Relaxed surfaces of ScNiP (P-6m2)

Miller indices refer to the conventional cell with roughly a = 3.8 Å, c = 3.6 Å. A slab's termination, or an adsorbate's site, needn't be the most stable one. Unless it was free, the lattice is the bulk crystal's, which may come from another functional.

A (10-11) slab (3 Ni, 3 P and 3 Sc atoms), relaxed in RPBE with the first 5 atoms held:
9
Lattice="3.8186 0 0 1.9093 4.9271 0 0 0 20.62" pbc="T T F"
Ni 3.819 0.106 6.4
Sc 1.909 2.109 6.807
P 3.819 4.15 6.811
Ni 3.819 2.833 8.651
Sc 0 0 9.06
P 1.909 2.068 9.508
Ni 1.909 0.614 11.166
Sc 3.819 2.762 11.429
P 1.909 4.724 11.845

A (10-11) slab with C added as an adsorbate (1 C, 6 Ni, 6 P and 6 Sc atoms), relaxed in RPBE with the first 10 atoms held:
19
Lattice="1.9093 4.9271 0 -5.7279 4.9271 0 0 0 20.62" pbc="T T F"
P -1.909 4.749 6.288
P -3.819 9.676 6.288
Sc 0 2.781 6.71
Sc -1.909 7.708 6.71
Ni -3.819 5.57 6.976
Ni 0 5.57 6.976
P -1.909 2.094 8.651
P -3.819 7.021 8.651
Sc 0 0 9.06
Sc -1.909 4.927 9.06
Ni -1.911 7.858 9.412
Ni -0.004 2.76 9.644
P -3.835 4.275 11.248
Sc -2.145 2.043 11.334
Sc -3.607 7.077 11.39
P 0.125 4.026 11.553
C -0.008 2.236 11.739
Ni 0.006 0.338 11.762
Ni -1.832 4.891 11.757

A (10-11) slab with C added as an adsorbate (1 C, 6 Ni, 6 P and 6 Sc atoms), relaxed in RPBE with the first 10 atoms held:
19
Lattice="1.9093 4.9271 0 -5.7279 4.9271 0 0 0 20.62" pbc="T T F"
P -1.909 4.749 6.288
P -3.819 9.676 6.288
Sc 0 2.781 6.71
Sc -1.909 7.708 6.71
Ni -3.819 5.57 6.976
Ni 0 5.57 6.976
P -1.909 2.094 8.651
P -3.819 7.021 8.651
Sc 0 0 9.06
Sc -1.909 4.927 9.06
Ni -0.007 2.915 9.425
Ni -1.908 7.648 9.654
P -0.052 4.291 11.269
Sc -1.706 2.045 11.363
Sc -4.019 7.304 11.4
Ni -2.038 5.159 11.687
P -3.725 3.547 11.822
Ni -5.626 5.055 11.782
C -3.844 5.315 12.114
